Relaxed structures: amorphous Al39Hf33Zr28 oxynitride with 15% N

A learned potential made each cell by melting and quenching, and DFT then relaxed it at 0 K.

A cell of the glass, with its volume free (Al15Hf12N9O53Zr10), relaxed in r2SCAN+rVV10:
99
Lattice="10.4925 0 0 0 10.4925 0 0 0 10.4925" pbc="T T T"
O 2.568 0.781 0.187
Hf 5.303 4.23 0.185
O 9.744 7.011 0.201
O 5.201 6.332 0.293
O 5.502 2.104 0.373
Zr 6.902 0.633 0.569
N 1.001 4.143 0.676
O 1.693 7.204 0.798
O 3.384 3.387 0.923
O 4.725 10.057 0.949
Al 3.945 1.511 0.991
Zr 10.004 2.69 1.129
Hf 2.595 9.083 1.074
O 7.11 8.027 1.15
N 8.953 4.527 1.257
O 8.779 0.17 1.437
Zr 9.379 8.708 1.596
Hf 0.357 5.868 1.655
N 0.758 9.586 1.87
O 5.875 4.548 2.067
O 4.066 7.816 2.18
Zr 5.885 6.764 2.296
Al 2.242 3.824 2.37
O 6.639 0.556 2.625
O 3.927 1.262 2.713
O 0.784 2.774 2.851
Hf 7.647 4.102 2.863
O 9.768 7.059 2.928
O 8.733 2.346 2.957
Hf 4.964 9.93 3.015
N 1.786 5.571 3.187
Al 8.356 0.605 3.267
O 7.486 6.034 3.325
O 2.945 9.439 3.329
O 8.874 9.353 3.52
O 3.428 3.477 3.73
O 6.13 8.467 3.808
Zr 1.029 10.061 3.842
Hf 3.03 7.324 3.934
O 4.717 6.101 3.967
Al 10.102 2.783 4.311
O 9.188 4.459 4.301
Al 8.979 6.245 4.305
Al 3.652 1.724 4.394
O 10.06 0.935 4.477
O 6.352 3.369 4.618
O 1.241 8.243 4.691
O 2.125 1.042 4.925
Al 1.347 5.098 4.918
O 4.785 0.356 4.984
Hf 4.613 4.449 5.005
O 7.633 0.603 5.077
Hf 7.642 8.961 5.089
O 10.439 6.197 5.561
O 7.881 6.977 5.596
N 0.771 3.538 5.673
O 2.853 5.632 5.694
O 3.797 8.1 5.73
Al 7.107 2.196 5.76
O 8.861 2.531 6.035
O 3.663 2.729 6.042
Al 0.31 7.899 6.145
Al 9.493 0.667 6.247
Al 1.739 2.123 6.346
N 9.44 9.146 6.314
Zr 4.687 9.622 6.669
Zr 9.668 4.453 6.784
O 6.637 9.238 6.82
O 5.316 5.524 6.921
O 7.645 4.727 7
Al 7.007 6.386 7.009
O 0.618 0.878 7.084
O 6.013 2.429 7.179
Hf 3.374 6.717 7.393
O 1.575 7.773 7.354
Al 4.166 2.209 7.687
O 3.811 0.465 7.868
O 8.567 0.723 7.859
Al 6.151 4.065 7.924
O 2.265 2.396 8.134
O 10.047 6.051 8.225
Hf 8.481 9.157 8.207
O 4.616 8.073 8.288
O 9.587 3.607 8.641
N 7.482 7.198 8.616
O 4.427 3.622 8.786
N 2.409 5.769 8.912
Zr 1.519 0.34 8.972
Al 9.143 1.927 8.975
O 10.218 9.185 9.172
Hf 0.92 7.338 9.322
N 6.885 4.442 9.523
Zr 2.237 3.909 9.573
O 2.241 8.986 9.572
O 6.967 9.764 9.558
Zr 8.653 5.367 9.7
Hf 6.021 7.934 9.803
O 0.14 1.539 9.884
O 8.167 2.069 10.412

A cell of the glass, with its volume free (Al14Hf13N10O54Zr11), relaxed in r2SCAN+rVV10:
102
Lattice="10.6712 0 0 0 10.6712 0 0 0 10.6712" pbc="T T T"
O 7.74 0.526 0.14
Zr 0.219 5.078 0.1
Hf 5.95 7.23 0.257
O 9.675 6.671 0.525
O 2.909 0.533 0.631
N 4.35 5.779 0.626
Al 1.351 1.4 0.66
O 3.972 3.15 0.72
O 6.493 3.022 0.92
N 7.072 5.48 0.933
O 1.532 6.724 0.864
Hf 5.235 1.477 1.047
O 1.264 3.184 1.046
O 10.262 1.049 1.152
Zr 0.245 8.303 1.34
Al 5.538 4.551 1.457
O 7.346 8.028 1.643
O 4.731 8.24 1.729
Hf 3.101 6.949 2.029
Hf 8.356 0.138 2.131
O 10.002 4.743 2.106
Hf 8.452 6.225 2.233
O 2.079 8.997 2.178
O 6.242 0.261 2.311
Zr 10.381 2.783 2.449
Hf 2.908 3.258 2.492
O 9.764 9.475 2.57
O 4.195 1.495 2.822
O 2.129 5.079 2.772
N 1.531 1.576 3.002
O 4.754 4.304 2.984
O 8.635 1.92 3.068
O 10.259 7.093 3.135
Hf 6.127 8.604 3.233
Zr 2.836 10.62 3.154
N 7.638 9.941 3.944
O 7.733 4.908 3.968
O 2.449 7.203 4.037
O 7.592 7.272 3.969
Hf 0.764 5.692 4.173
O 5.168 6.966 4.187
O 6.354 2.764 4.377
N 10.655 3.511 4.449
Zr 9.219 8.541 4.418
O 4.801 9.929 4.431
Hf 6.259 0.782 4.499
O 3.173 3.166 4.591
Al 4.868 3.646 4.604
Zr 8.418 3.19 4.854
Al 6.613 6.046 4.882
Hf 1.481 2.204 5.148
O 2.437 0.105 5.189
O 10.533 9.751 5.211
O 10.125 6.666 5.576
Hf 3.635 6.883 5.642
O 7.957 1.317 5.697
O 5.217 4.972 5.741
O 1.961 5.506 5.81
O 4.851 1.453 6.15
O 8.23 8.92 6.293
Al 1.224 9.889 6.292
O 0.514 1.001 6.557
O 8.806 3.953 6.631
O 7.239 6.279 6.578
O 5.079 8.144 6.556
Hf 4.267 10.096 6.591
O 2.546 8.646 6.666
Zr 9.153 0.055 6.765
N 2.14 2.881 7.074
Zr 9.266 5.951 7.161
Al 3.892 2.243 7.518
O 3.429 6.349 7.697
O 5.937 10.201 7.72
Zr 2.002 4.789 7.767
Zr 6.878 8.238 7.76
O 0.156 9.628 7.764
Hf 5.89 4.965 7.864
Al 1.473 1.439 8.016
N 3.128 0.557 8.087
O 9.355 1.691 8.205
Al 2.558 7.774 8.328
Al 9.076 3.399 8.437
O 10.465 4.671 8.413
O 8.851 7.416 8.445
N 4.271 3.799 8.499
O 0.939 7.09 8.516
O 8.276 10.132 8.546
N 7.384 4.05 8.797
O 5.971 6.586 8.931
Al 10.349 8.301 8.857
Al 6.712 10.471 9.428
O 3.315 8.747 9.517
O 0.883 1.393 9.634
Al 3.494 10.45 9.743
O 2.024 4.75 9.814
O 6.513 8.777 9.782
Zr 9.65 0.447 9.876
O 5.157 0.436 10.047
Al 3.705 4.44 10.164
N 10.413 9.303 10.367
O 9.359 3.562 10.472
Al 7.632 4.016 10.595

A cell of the glass, with its volume free (Al15Hf12N9O53Zr10), relaxed in r2SCAN+rVV10:
99
Lattice="10.6388 0 0 0 10.6388 0 0 0 10.6388" pbc="T T T"
O 3.261 5.132 0.1
O 8.244 3.571 0.191
O 2.155 7.562 0.155
N 3.463 9.628 0.231
O 10.301 1.349 0.433
O 9.903 6.433 0.394
Zr 1.211 5.854 0.512
O 5.403 1.035 0.593
N 6.469 8.654 0.576
O 8.047 0.728 0.652
O 1.071 3.821 0.817
O 5.341 4.136 0.965
Al 8.94 2.255 1.307
Al 7.059 4.24 1.415
O 4.576 6.87 1.397
O 0.737 9.607 1.438
Zr 6.565 10.437 1.609
Al 6.239 7.307 1.843
Zr 4.001 1.963 1.869
Al 3.924 5.232 1.871
Al 0.415 0.765 2.023
N 7.359 5.903 1.991
Al 9.065 6.451 1.981
Hf 2.915 9.773 2.159
N 2.231 1.042 2.357
O 7.585 2.847 2.405
O 3.142 3.672 2.519
O 2.075 5.857 2.5
O 10.186 2.292 2.702
O 9.179 8.072 2.758
Hf 0.913 3.803 2.872
O 4.649 10.549 2.898
O 10.07 5.265 2.986
Al 0.155 8.735 3.165
O 2.032 8.48 3.365
O 6.121 7.926 3.535
O 7.167 0.216 3.596
O 4.663 5.34 3.581
O 10.433 10.441 3.598
O 5.184 2.419 3.655
Al 1.953 6.83 3.978
Hf 7.318 2.695 4.395
O 0.296 7.307 4.466
Hf 3.727 3.728 4.593
O 1.802 3.855 4.64
Zr 7.643 9.066 4.615
O 7.447 4.611 4.849
Zr 6.073 6.161 4.807
Hf 5.027 0.528 4.901
Al 9.98 0.475 5.149
Hf 9.495 5.952 5.102
O 7.857 7.135 5.32
O 8.788 1.814 5.496
O 2.633 6.477 5.527
O 3.553 1.862 5.661
O 10.097 4.246 5.753
N 6.236 9.761 5.94
O 0.565 1.336 6.046
N 6.209 1.944 5.971
O 3.71 9.92 6.144
N 8.933 9.915 6.065
O 4.81 4.588 6.192
O 5.224 7.111 6.448
O 1 9.355 6.658
Hf 2.208 0.499 6.871
N 10.134 6.808 6.946
Zr 1.5 7.443 6.914
Al 4.98 8.821 6.894
Hf 7.411 0.603 7.086
Hf 9.974 2.812 7.073
Hf 4.932 2.736 7.423
Al 4.353 5.924 7.547
Zr 9.573 8.891 7.756
O 3.27 1.825 8.136
O 8.857 4.428 8.196
O 3.166 7.184 8.156
O 5.685 0.968 8.286
O 0.798 2.536 8.338
N 8.584 1.827 8.4
O 3.707 4.316 8.407
O 5.29 8.9 8.684
O 2.427 10.259 8.685
Hf 9.716 6.094 8.848
O 8.233 7.515 8.842
O 7.891 9.982 8.767
O 6.092 3.582 8.946
O 0.49 7.865 8.907
Al 7.836 3.326 9.129
O 0.925 5.2 9.213
O 5.32 6.172 9.175
O 10.355 10.201 9.164
Al 6.958 8.615 9.439
Zr 2.067 3.417 9.497
Zr 4.173 0.514 9.585
Al 9.11 0.642 9.779
Al 4.861 4.602 9.897
Hf 1.314 9.308 10.081
Zr 4.118 7.649 10.156
O 3.295 2.183 10.575

A cell of the glass, with its volume free (Al14Hf13N10O54Zr11), relaxed in r2SCAN+rVV10:
102
Lattice="10.8724 0 0 0 10.8724 0 0 0 10.8724" pbc="T T T"
N 7.906 1.56 0.02
Al 0.506 9.067 0.153
Hf 10.578 6.065 0.355
O 6.302 7.511 0.535
Hf 6.553 2.982 0.731
Hf 3.166 5.07 0.793
O 4.573 9.274 0.84
O 5.414 4.726 0.943
Hf 7.295 5.918 0.971
Hf 8.623 0.032 1.174
O 10.222 1.343 1.215
O 10.347 3.998 1.312
O 1.111 10.298 1.323
O 3.667 0.721 1.372
O 2.947 3.119 1.415
O 0.018 7.81 1.417
Hf 2.912 9.741 1.93
O 1.426 5.371 2.098
O 9.094 6.109 2.067
Hf 4.801 7.537 2.085
O 2.644 7.792 2.306
O 7.456 3.933 2.404
O 5.537 2.43 2.57
Al 9.102 4.39 2.56
O 7.339 0.158 2.843
O 3.831 5.704 2.821
Zr 0.407 0.629 2.914
N 6.365 6.432 2.939
O 9.792 9.914 2.9
Al 0.734 3.976 2.983
Zr 3.401 1.791 3.137
Zr 9.803 7.828 3.238
O 4.66 9.004 3.437
Zr 5.499 4.489 3.455
Al 2.155 6.431 3.465
Al 6.307 1.284 3.65
N 1.436 2.382 3.63
N 2.459 10.749 3.683
O 9.542 1.321 3.801
N 10.022 4.018 3.981
O 0.5 7.011 4.11
O 8.007 8.555 4.061
O 4.894 0.745 4.525
O 3.84 3.368 4.47
O 1.484 4.892 4.604
Al 3.944 10.065 4.642
Zr 8.484 10.472 4.642
O 9.036 6.429 4.815
Hf 7.094 6.784 4.802
O 6.648 4.803 4.994
O 7.211 1.674 5.124
O 2.676 7.309 5.066
Al 2.17 3.382 5.151
Al 10.463 5.401 5.164
Zr 9.121 2.617 5.305
O 10.685 9.058 5.478
Al 1.01 7.738 5.823
O 5.727 7.534 6.153
O 7.083 10.041 6.168
N 9.644 0.812 6.251
N 4.291 9.91 6.431
O 9.944 4.09 6.531
O 4.465 5.201 6.618
O 0.204 6.339 6.617
Hf 5.758 0.763 6.71
Hf 3.779 7.024 6.682
Al 10.704 10.233 6.741
N 1.826 3.159 7.026
O 1.379 0.063 7.175
Al 6.005 8.992 7.16
O 4.792 2.323 7.341
O 1.96 8.313 7.346
Zr 3.692 3.879 7.814
Zr 0.433 4.728 7.868
Al 9.141 0.845 8.043
Al 1.186 1.643 7.995
O 2.407 5.783 7.989
Hf 3.037 10.033 8.102
O 7.4 1.128 8.156
O 9.615 9.896 8.153
O 4.112 8.005 8.505
O 6.998 8.236 8.495
N 5.268 10.44 8.704
N 10.443 1.906 8.878
O 2.545 1.121 9.074
Hf 2.252 7.257 9.442
Hf 8.731 8.588 9.506
O 10.298 4.67 9.58
Al 6.594 0.605 9.68
O 0.164 7.663 9.759
O 3.509 3.863 9.865
Zr 5.4 8.693 10.018
O 2.149 9.251 10.031
O 5.402 1.849 10.342
O 1.591 5.662 10.504
O 8.708 6.851 10.546
O 7.3 9.919 10.495
Zr 9.633 2.796 10.563
Zr 3.45 1.921 10.661
O 7.887 4.226 10.759
O 3.819 6.871 10.842
O 9.746 9.734 10.852

A cell of the glass, with its volume free (Al15Hf12N9O53Zr10), relaxed in r2SCAN+rVV10:
99
Lattice="10.7181 0 0 0 10.7181 0 0 0 10.7181" pbc="T T T"
O 2.443 0.75 0.053
O 5.879 6.186 0.107
Hf 6.507 2.081 0.223
Zr 1.174 9.665 0.171
O 7.578 0.329 0.281
O 3.191 3.545 0.621
O 8.463 8.293 0.622
O 3.233 9.055 0.707
Hf 4.4 7.421 0.846
O 0.269 4.684 0.905
O 10.304 0.02 0.969
Hf 1.306 6.263 1.091
O 5.225 0.214 1.162
Al 2.4 2.06 1.185
N 8.689 2.547 1.182
Zr 6.827 4.989 1.507
Zr 6.989 9.549 1.531
Al 10.246 3.361 1.694
O 0.828 2.157 2.025
N 6.023 2.946 1.974
Al 9.179 7.671 2.162
O 1.379 9.92 2.184
N 8.372 6.066 2.282
O 0.225 7.464 2.415
O 5.002 5.591 2.517
O 2.818 7.077 2.467
O 3.466 1.666 2.612
N 5.496 8.42 2.562
Al 0.316 0.534 2.715
Hf 4.191 3.629 2.859
Al 1.732 8.445 2.989
Zr 7.735 2.263 3.088
O 8.458 8.991 3.132
Zr 4.567 10.712 3.14
O 2.359 4.418 3.189
O 6.726 0.244 3.277
O 9.441 0.883 3.45
O 9.976 3.964 3.486
O 3.306 9.193 3.688
Al 8.741 5.264 3.839
O 7.295 4.257 3.922
Zr 4.472 7.277 3.87
O 1.169 0.458 4.353
Hf 1.006 4.129 4.524
O 1.131 8.538 4.599
O 4.787 3.393 4.679
Hf 8.385 10.404 4.685
O 7.735 1.865 5.05
O 4.431 0.068 5.318
Al 6.084 4.385 5.254
O 0.977 5.779 5.431
O 5.317 5.972 5.415
O 9.017 6.095 5.366
Zr 2.593 9.588 5.64
Al 0.53 1.114 5.793
O 4.01 8.028 5.83
Zr 10.675 7.547 5.851
O 1.055 2.783 5.996
O 9.307 9.071 6.027
O 9.602 0.8 6.383
O 7.2 10.43 6.384
Al 5.55 0.211 6.679
O 7.101 4.251 6.713
O 1.63 0.343 6.945
Al 4.538 6.686 6.872
Hf 8.001 2.278 6.955
O 5.778 1.914 7.117
N 1.453 8.364 7.072
Hf 8.774 5.34 7.269
N 9.58 3.574 7.435
Al 8.748 10.183 7.579
O 3.2 6.048 7.774
O 10.26 6.769 7.846
Hf 0.813 3.175 8.097
O 5.734 6.968 8.146
Al 1.048 9.857 8.056
O 5.064 9.938 8.106
Al 4.678 2.649 8.231
O 2.923 2.925 8.259
O 7.818 8.893 8.48
O 8.189 1.058 8.552
Hf 1.62 6.98 8.637
O 5.054 4.342 8.68
Al 6.116 8.605 8.696
O 1.245 4.902 8.938
O 8.046 6.076 9.024
N 10.192 9.914 8.995
O 2.389 9.495 9.159
Al 6.368 5.449 9.28
Zr 9.277 7.831 9.529
O 0.232 2.126 9.611
Hf 3.225 4.597 9.578
O 4.972 1.641 9.663
Zr 4.117 10.429 10.101
Hf 9.422 1.027 10.248
O 6.931 3.964 10.302
N 0.488 7.617 10.403
O 5.617 8.787 10.409
N 2.931 6.409 10.473

A cell of the glass, with its volume free (Al15Hf12N9O53Zr10), relaxed in r2SCAN+rVV10:
99
Lattice="10.3947 0 0 0 10.3947 0 0 0 10.3947" pbc="T T T"
Al 0.913 0.01 0.047
Zr 4.373 1.347 0.249
Hf 6.353 9.252 0.248
Al 1.301 7.094 0.415
O 7.688 0.449 0.523
O 2.911 7.929 0.625
Zr 8.213 6.825 0.727
O 2.477 0.434 0.8
Zr 7.159 3.595 0.897
Al 2.542 4.501 0.966
O 3.36 2.953 1.117
N 6.126 7.272 1.08
O 0.008 0.851 1.381
N 0.913 3.604 1.431
N 4.835 10.003 1.456
O 8.986 8.49 1.842
Al 3.294 9.044 1.949
O 5.637 2.105 1.958
O 8.719 5.192 1.993
Hf 1.728 1.795 2.236
O 3.656 5.23 2.197
Hf 8.538 0.666 2.346
N 1.039 6.537 2.298
Al 0.08 4.944 2.379
O 8.253 2.633 2.622
O 6.367 4.538 2.645
Zr 5.543 6.511 2.935
O 1.872 9.567 2.914
Al 5.226 0.575 3.052
Hf 4.474 3.443 3.118
O 3.824 7.672 3.139
O 3.499 1.552 3.251
Zr 0.135 8.358 3.288
Al 8.14 4.212 3.447
O 6.891 10.36 3.41
O 9.955 4.435 4.032
Hf 2.578 6.019 3.971
O 9.238 9.999 3.97
O 0.949 1.581 4.059
O 8.982 7.464 4.312
N 6.327 7.685 4.262
O 4.314 10.017 4.321
N 2.417 3.937 4.407
Al 7.713 8.889 4.359
O 5.499 2.683 4.657
O 4.59 5.276 4.682
Zr 2.41 0.296 4.935
Al 4.792 8.465 4.874
O 7.687 4.716 5.07
O 0.952 6.607 5.134
O 0.895 9.217 5.161
O 8.959 2.05 5.612
Hf 0.549 3.062 5.553
Hf 9.305 5.944 5.564
O 3.523 7.359 5.572
Zr 7.024 2.835 6.01
Hf 3.638 3.539 6.135
O 7.982 9.12 6.138
Zr 9.583 0.022 6.242
O 3.624 1.497 6.21
Al 4.662 6.107 6.315
O 0.998 1.135 6.513
O 5.451 8.928 6.491
Hf 1.679 7.974 6.613
O 9.943 4.433 6.714
O 2.869 9.579 6.842
O 6.427 1.226 7.096
O 5.408 3.801 7.082
O 3.319 5.462 7.216
O 6.133 6.204 7.243
N 1.924 3.393 7.25
Zr 4.669 0.117 7.484
O 8.814 6.66 7.48
O 0.051 8.906 7.47
Zr 6.933 7.966 7.616
O 7.712 3.468 7.92
Al 1.906 1.711 7.957
O 1.062 6.668 8.031
O 8.926 0.56 8.063
Al 1.87 5.038 8.267
Hf 9.103 4.875 8.61
Al 6.086 4.421 8.653
O 3.404 1.217 8.801
Al 9.946 7.853 8.791
Hf 7.523 1.502 8.946
N 5.322 8.315 9.035
O 0.448 4.145 9.188
O 5.778 0.384 9.331
O 0.824 1.446 9.376
O 8.113 8.261 9.431
O 4.745 5.062 9.586
O 5.999 2.847 9.817
N 7.455 5.199 9.903
O 2.322 5.678 10.06
O 9.969 6.477 10.06
Hf 4.463 6.881 10.14
O 0.619 8.715 10.095
O 8.769 2.79 10.209
Al 0.126 2.82 10.3
